Relaxed structures from a DFT study of H2S adsorbed on amorphous SiO2 with 4.1 OH per nm²

They can include metastable forms and reference structures, such as a clean host or a free molecule. Learned potentials proposed many of the starting structures, and made any amorphous part.

A slab (H14O60SSi29), relaxed in r2SCAN+rVV10 with the first 34 atoms held:
104
Lattice="12.0481 0 0 -0.1842 12.0409 0 0 0 28" pbc="T T F"
H 6.495 8.504 5
H 1.397 2.37 5.221
H 5.891 4.253 5.189
H 11.44 11.547 5.236
O 0.269 11.591 5.618
O 0.771 2.226 5.933
O 8.161 3.645 6.092
H 10.633 4.226 6.212
Si 6.606 3.958 6.436
Si 6.571 8.685 6.449
Si 0.771 0.764 6.654
O 7.192 10.182 6.744
H 2.94 4.14 6.884
Si 9.444 3.98 7.027
O 5.941 2.668 7.147
O 7.549 7.546 7.092
O 5.076 8.57 7.086
O 2.237 0.405 7.21
O 6.488 5.182 7.481
O 9.145 0.083 7.704
O 11.695 0.874 7.784
O 9.067 5.368 7.81
O 3.884 10.753 7.875
O 9.703 2.679 7.951
Si 7.654 6.183 7.968
Si 7.948 10.878 8
Si 3.326 0.06 8.346
Si 10.2 1.178 8.301
Si 4.285 9.267 8.312
O 8.806 9.659 8.647
O 2.967 8.441 8.835
O 6.863 11.426 9.101
O 5.329 9.28 9.562
O 2.308 11.819 9.685
Si 3.018 4.292 8.329
O 3.007 5.888 8.462
O 4.47 1.165 8.661
Si 5.369 2.514 8.67
O 4.388 3.748 8.989
O 1.812 3.578 9.149
O 7.319 6.418 9.535
Si 2.85 7.02 9.572
O 6.533 2.622 9.808
O 10.355 1.096 9.902
Si 9.196 9.469 10.214
O 1.406 6.788 10.277
O 11.731 3.279 10.55
O 10.683 9.99 10.496
O 4.135 7.027 10.575
Si 1.298 3.307 10.661
O 8.999 7.956 10.712
Si 7.108 11.489 10.705
O 9.046 3.177 10.787
Si 10.456 2.361 10.917
Si 4.961 8.4 10.911
O 7.97 0.859 11.03
Si 7.61 2.431 11.012
Si 7.655 7.078 10.966
Si 2.01 0.275 11.143
O 8.18 10.359 11.104
O 1.941 1.913 11.23
O 0.334 11.777 11.373
O 6.407 7.995 11.49
O 1.7 4.57 11.635
Si 1.176 6.12 11.742
O 5.866 11.324 11.727
O 3.965 9.256 11.846
Si 11.43 10.562 11.808
O 7.939 6.042 12.165
O 11.715 6.138 12.344
O 2.763 11.62 12.271
O 10.746 1.82 12.405
O 0.238 9.305 12.354
O 7.124 2.751 12.52
O 1.969 7.162 12.718
O 10.367 11.209 12.877
Si 3.37 10.272 12.958
Si 1.173 8.444 13.368
Si 5.954 11.273 13.38
Si 10.303 0.686 13.464
H 8.005 10.379 13.458
Si 8.248 6.444 13.726
O 9.704 7.187 13.742
O 8.749 0.934 13.797
Si 11.194 6.592 13.842
Si 7.384 1.848 13.876
H 1.083 2.536 13.879
O 2.282 9.492 13.882
O 7.134 10.252 13.853
O 4.573 10.671 13.937
O 6.231 0.722 13.956
H 7.021 8.306 14.144
H 2.44 3.884 14.235
O 7.11 7.368 14.372
O 0.148 7.753 14.419
O 8.382 5.088 14.614
O 11.261 0.933 14.747
O 11.111 5.31 14.831
S 1.52 3.216 14.949
H 11.866 4.689 14.897
H 9.299 4.923 14.904
H 7.575 3.692 15.07
O 7.317 2.755 15.182
H 11.176 0.371 15.519

A slab (H14O60SSi29), relaxed in r2SCAN+rVV10 with the first 34 atoms held:
104
Lattice="12.0481 0 0 -0.1842 12.0409 0 0 0 28" pbc="T T F"
H 6.495 8.504 5
H 1.397 2.37 5.221
H 5.891 4.253 5.189
H 11.44 11.547 5.236
O 0.269 11.591 5.618
O 0.771 2.226 5.933
O 8.161 3.645 6.092
H 10.633 4.226 6.212
Si 6.606 3.958 6.436
Si 6.571 8.685 6.449
Si 0.771 0.764 6.654
O 7.192 10.182 6.744
H 2.94 4.14 6.884
Si 9.444 3.98 7.027
O 5.941 2.668 7.147
O 7.549 7.546 7.092
O 5.076 8.57 7.086
O 2.237 0.405 7.21
O 6.488 5.182 7.481
O 9.145 0.083 7.704
O 11.695 0.874 7.784
O 9.067 5.368 7.81
O 3.884 10.753 7.875
O 9.703 2.679 7.951
Si 7.654 6.183 7.968
Si 7.948 10.878 8
Si 3.326 0.06 8.346
Si 10.2 1.178 8.301
Si 4.285 9.267 8.312
O 8.806 9.659 8.647
O 2.967 8.441 8.835
O 6.863 11.426 9.101
O 5.329 9.28 9.562
O 2.308 11.819 9.685
Si 3.019 4.295 8.329
O 3.013 5.89 8.459
O 4.471 1.165 8.661
Si 5.369 2.514 8.67
O 4.387 3.747 8.989
O 1.81 3.588 9.153
O 7.319 6.419 9.535
Si 2.853 7.019 9.572
O 6.532 2.622 9.81
O 10.356 1.096 9.902
Si 9.197 9.468 10.213
O 1.41 6.781 10.279
O 10.686 9.988 10.489
O 11.731 3.279 10.551
O 4.137 7.028 10.576
Si 1.298 3.309 10.664
O 9 7.956 10.712
Si 7.11 11.489 10.705
O 9.046 3.178 10.785
Si 10.456 2.362 10.917
Si 4.962 8.401 10.911
O 7.973 0.859 11.029
Si 7.611 2.431 11.012
Si 7.655 7.078 10.966
Si 2.011 0.278 11.142
O 8.183 10.36 11.103
O 1.946 1.915 11.226
O 0.334 11.781 11.368
O 6.409 7.998 11.49
O 1.698 4.567 11.645
Si 1.178 6.121 11.747
O 5.869 11.325 11.728
O 3.966 9.258 11.846
Si 11.435 10.56 11.799
O 7.937 6.041 12.164
O 11.716 6.144 12.346
O 0.249 9.307 12.341
O 2.764 11.623 12.27
O 10.742 1.818 12.405
O 7.13 2.748 12.523
O 1.972 7.164 12.72
O 10.37 11.201 12.869
Si 3.371 10.275 12.958
Si 1.177 8.448 13.365
H 8.003 10.37 13.449
Si 5.957 11.273 13.382
Si 10.303 0.677 13.454
Si 8.247 6.445 13.725
O 9.701 7.193 13.735
O 8.753 0.924 13.799
H 2.05 3.518 13.846
Si 11.192 6.604 13.842
Si 7.392 1.845 13.878
O 2.283 9.497 13.882
O 7.135 10.251 13.853
O 4.574 10.675 13.938
O 6.236 0.722 13.96
H 7.018 8.305 14.147
O 7.109 7.367 14.372
O 0.145 7.769 14.415
O 8.387 5.089 14.613
O 11.266 0.907 14.744
H 0.785 2.366 14.784
O 11.111 5.329 14.839
H 9.303 4.928 14.905
H 11.896 4.751 14.954
S 1.607 3.387 15.107
H 7.584 3.691 15.07
O 7.338 2.751 15.185
H 11.18 0.321 15.498

A slab (H14O60SSi29), relaxed in r2SCAN+rVV10 with the first 34 atoms held:
104
Lattice="12.0481 0 0 -0.1842 12.0409 0 0 0 28" pbc="T T F"
H 6.495 8.504 5
H 1.397 2.37 5.221
H 5.891 4.253 5.189
H 11.44 11.547 5.236
O 0.269 11.591 5.618
O 0.771 2.226 5.933
O 8.161 3.645 6.092
H 10.633 4.226 6.212
Si 6.606 3.958 6.436
Si 6.571 8.685 6.449
Si 0.771 0.764 6.654
O 7.192 10.182 6.744
H 2.94 4.14 6.884
Si 9.444 3.98 7.027
O 5.941 2.668 7.147
O 7.549 7.546 7.092
O 5.076 8.57 7.086
O 2.237 0.405 7.21
O 6.488 5.182 7.481
O 9.145 0.083 7.704
O 11.695 0.874 7.784
O 9.067 5.368 7.81
O 3.884 10.753 7.875
O 9.703 2.679 7.951
Si 7.654 6.183 7.968
Si 7.948 10.878 8
Si 3.326 0.06 8.346
Si 10.2 1.178 8.301
Si 4.285 9.267 8.312
O 8.806 9.659 8.647
O 2.967 8.441 8.835
O 6.863 11.426 9.101
O 5.329 9.28 9.562
O 2.308 11.819 9.685
Si 3.017 4.293 8.329
O 3.006 5.889 8.463
O 4.471 1.165 8.661
Si 5.368 2.515 8.67
O 4.387 3.748 8.988
O 1.81 3.582 9.149
O 7.32 6.419 9.535
Si 2.85 7.02 9.574
O 6.532 2.621 9.81
O 10.354 1.095 9.902
Si 9.197 9.468 10.213
O 1.408 6.791 10.283
O 11.73 3.278 10.549
O 10.686 9.988 10.489
O 4.136 7.028 10.575
Si 1.299 3.309 10.663
O 9 7.956 10.713
Si 7.109 11.49 10.704
O 9.045 3.177 10.785
Si 10.456 2.362 10.915
Si 4.961 8.4 10.911
O 7.971 0.859 11.031
Si 7.61 2.431 11.012
Si 7.654 7.079 10.966
Si 2.01 0.28 11.142
O 8.182 10.36 11.103
O 1.943 1.914 11.222
O 0.333 11.781 11.37
O 6.408 7.997 11.49
O 1.692 4.572 11.635
Si 1.179 6.121 11.748
O 5.868 11.325 11.727
O 3.967 9.257 11.848
Si 11.435 10.561 11.799
O 7.939 6.043 12.166
O 11.716 6.147 12.348
O 0.246 9.308 12.344
O 2.762 11.621 12.27
O 10.742 1.82 12.405
O 7.131 2.749 12.524
O 1.971 7.165 12.723
O 10.367 11.201 12.869
Si 3.37 10.275 12.957
Si 1.177 8.449 13.365
H 7.998 10.364 13.438
Si 5.955 11.273 13.38
Si 10.301 0.677 13.451
Si 8.246 6.446 13.727
O 9.7 7.194 13.743
O 8.753 0.927 13.802
Si 11.192 6.607 13.842
Si 7.39 1.845 13.877
O 2.282 9.498 13.884
O 7.134 10.251 13.852
O 4.573 10.675 13.938
O 6.236 0.72 13.961
H 7.013 8.303 14.143
O 7.108 7.368 14.376
O 0.144 7.771 14.418
H 0.791 2.366 14.65
O 8.383 5.091 14.616
O 11.268 0.907 14.74
S 1.65 3.401 14.78
O 11.115 5.329 14.839
H 11.891 4.733 14.896
H 9.301 4.924 14.9
H 7.579 3.69 15.068
O 7.333 2.751 15.186
H 11.19 0.309 15.486
H 1.71 3.24 16.112

A slab (H14O60SSi29), relaxed in r2SCAN+rVV10 with the first 34 atoms held:
104
Lattice="12.0481 0 0 -0.1842 12.0409 0 0 0 28" pbc="T T F"
H 6.495 8.504 5
H 1.397 2.37 5.221
H 5.891 4.253 5.189
H 11.44 11.547 5.236
O 0.269 11.591 5.618
O 0.771 2.226 5.933
O 8.161 3.645 6.092
H 10.633 4.226 6.212
Si 6.606 3.958 6.436
Si 6.571 8.685 6.449
Si 0.771 0.764 6.654
O 7.192 10.182 6.744
H 2.94 4.14 6.884
Si 9.444 3.98 7.027
O 5.941 2.668 7.147
O 7.549 7.546 7.092
O 5.076 8.57 7.086
O 2.237 0.405 7.21
O 6.488 5.182 7.481
O 9.145 0.083 7.704
O 11.695 0.874 7.784
O 9.067 5.368 7.81
O 3.884 10.753 7.875
O 9.703 2.679 7.951
Si 7.654 6.183 7.968
Si 7.948 10.878 8
Si 3.326 0.06 8.346
Si 10.2 1.178 8.301
Si 4.285 9.267 8.312
O 8.806 9.659 8.647
O 2.967 8.441 8.835
O 6.863 11.426 9.101
O 5.329 9.28 9.562
O 2.308 11.819 9.685
Si 3.018 4.292 8.329
O 3.006 5.888 8.462
O 4.47 1.165 8.661
Si 5.369 2.514 8.67
O 4.388 3.748 8.989
O 1.812 3.578 9.149
O 7.319 6.418 9.535
Si 2.85 7.02 9.572
O 6.533 2.622 9.808
O 10.355 1.096 9.902
Si 9.196 9.468 10.214
O 1.406 6.787 10.277
O 10.683 9.989 10.496
O 11.731 3.279 10.551
O 4.135 7.027 10.574
Si 1.299 3.307 10.662
O 8.999 7.956 10.712
Si 7.108 11.489 10.705
O 9.046 3.177 10.787
Si 10.456 2.361 10.918
Si 4.961 8.4 10.911
O 7.97 0.859 11.03
Si 7.61 2.431 11.012
Si 7.654 7.078 10.966
Si 2.01 0.274 11.143
O 8.18 10.359 11.103
O 1.941 1.912 11.23
O 0.333 11.777 11.373
O 6.407 7.995 11.49
O 1.701 4.57 11.635
Si 1.176 6.119 11.742
O 5.865 11.324 11.727
O 3.964 9.255 11.845
Si 11.43 10.561 11.808
O 7.938 6.041 12.165
O 11.715 6.137 12.344
O 2.763 11.619 12.271
O 10.745 1.819 12.406
O 0.237 9.305 12.354
O 7.123 2.75 12.52
O 1.97 7.161 12.718
O 10.367 11.207 12.877
Si 3.369 10.271 12.958
Si 1.173 8.443 13.367
Si 5.954 11.272 13.38
Si 10.302 0.685 13.464
H 8.004 10.378 13.454
Si 8.247 6.443 13.726
O 9.704 7.186 13.741
O 8.748 0.933 13.796
Si 11.194 6.591 13.841
Si 7.384 1.847 13.876
H 1.083 2.54 13.86
O 2.281 9.491 13.882
O 7.134 10.252 13.852
O 4.573 10.67 13.937
O 6.23 0.721 13.956
H 7.022 8.306 14.145
H 2.433 3.886 14.245
O 7.111 7.368 14.372
O 0.148 7.752 14.418
O 8.381 5.087 14.614
O 11.259 0.929 14.748
O 11.11 5.31 14.831
S 1.509 3.205 14.944
H 11.863 4.685 14.895
H 9.297 4.922 14.903
H 7.574 3.691 15.07
O 7.317 2.754 15.182
H 11.18 0.361 15.516
